Relaxed structures: R-3m Y2C(0001) on Fm-3m Ac(111)

4 cells of Y2C(0001) on 3 of Ac(111), with [11-20] along [1-21]; the film is strained by −4.0% and −4.0% in the plane and +2.2% along its normal. The learned potential PET-MAD placed the film on the substrate, for up to three pairs of terminations. DFT then relaxed up to 6 Å on each side of the interface, with the rest of the substrate held and the rest of the film rigid, and the same atoms of each slab alone.

The interface (12 Ac, 8 C and 16 Y atoms), relaxed in r2SCAN+rVV10:
36
Lattice="0 6.9286 0 -6.0004 -3.4643 0 0 0 35.84" pbc="T T F"
Ac -4.032 0.014 6.998
Ac -0.032 0.014 6.998
Ac -2.032 3.478 6.998
Ac -4.016 -2.311 10.091
Ac -2.015 1.153 10.091
Ac -0.015 4.617 10.091
Ac -2.092 -1.077 13.436
Ac -4.11 2.386 13.406
Ac -0.098 2.386 13.434
Ac -4.137 0.048 16.573
Ac -0.14 0.075 16.573
Ac -2.086 3.548 16.567
Y -3.881 -1.057 20.133
Y -0.903 0.709 20.14
Y -3.895 2.427 20.105
Y -0.873 4.171 20.126
C -4.889 -2.771 21.479
C -1.885 -1.035 21.491
C -4.883 0.696 21.469
C -1.891 2.436 21.47
Y -5.888 -1.033 22.865
Y -2.883 0.705 22.865
Y -5.883 2.421 22.866
Y -2.894 4.164 22.865
Y -4.847 -2.704 26.29
Y -1.847 -0.972 26.29
Y -4.847 0.76 26.29
Y -1.847 2.492 26.29
C -5.851 -0.972 27.686
C -2.85 0.76 27.686
C -5.851 2.492 27.686
C -2.85 4.224 27.686
Y -3.849 -0.972 29.045
Y -0.849 0.76 29.045
Y -3.849 2.492 29.045
Y -0.849 4.225 29.045

The strained slab of R-3m Y2C(0001) alone (8 C and 16 Y atoms), relaxed in r2SCAN+rVV10:
24
Lattice="0 6.9286 0 -6.0004 -3.4643 0 0 0 22.4" pbc="T T F"
Y -3.875 -1.044 6.812
Y -0.875 0.689 6.812
Y -3.875 2.421 6.812
Y -0.875 4.153 6.812
C -4.873 -2.772 8.12
C -1.873 -1.04 8.12
C -4.873 0.693 8.12
C -1.873 2.425 8.12
Y -5.873 -1.04 9.549
Y -2.873 0.692 9.549
Y -5.873 2.424 9.549
Y -2.873 4.157 9.549
Y -4.88 0.638 12.955
Y -1.88 2.37 12.955
Y -4.88 4.102 12.955
Y -1.88 5.834 12.955
C -5.883 -1.094 14.351
C -2.883 0.638 14.351
C -5.883 2.37 14.351
C -2.883 4.102 14.351
Y -3.882 -1.094 15.71
Y -0.881 0.638 15.71
Y -3.882 2.37 15.71
Y -0.881 4.102 15.71
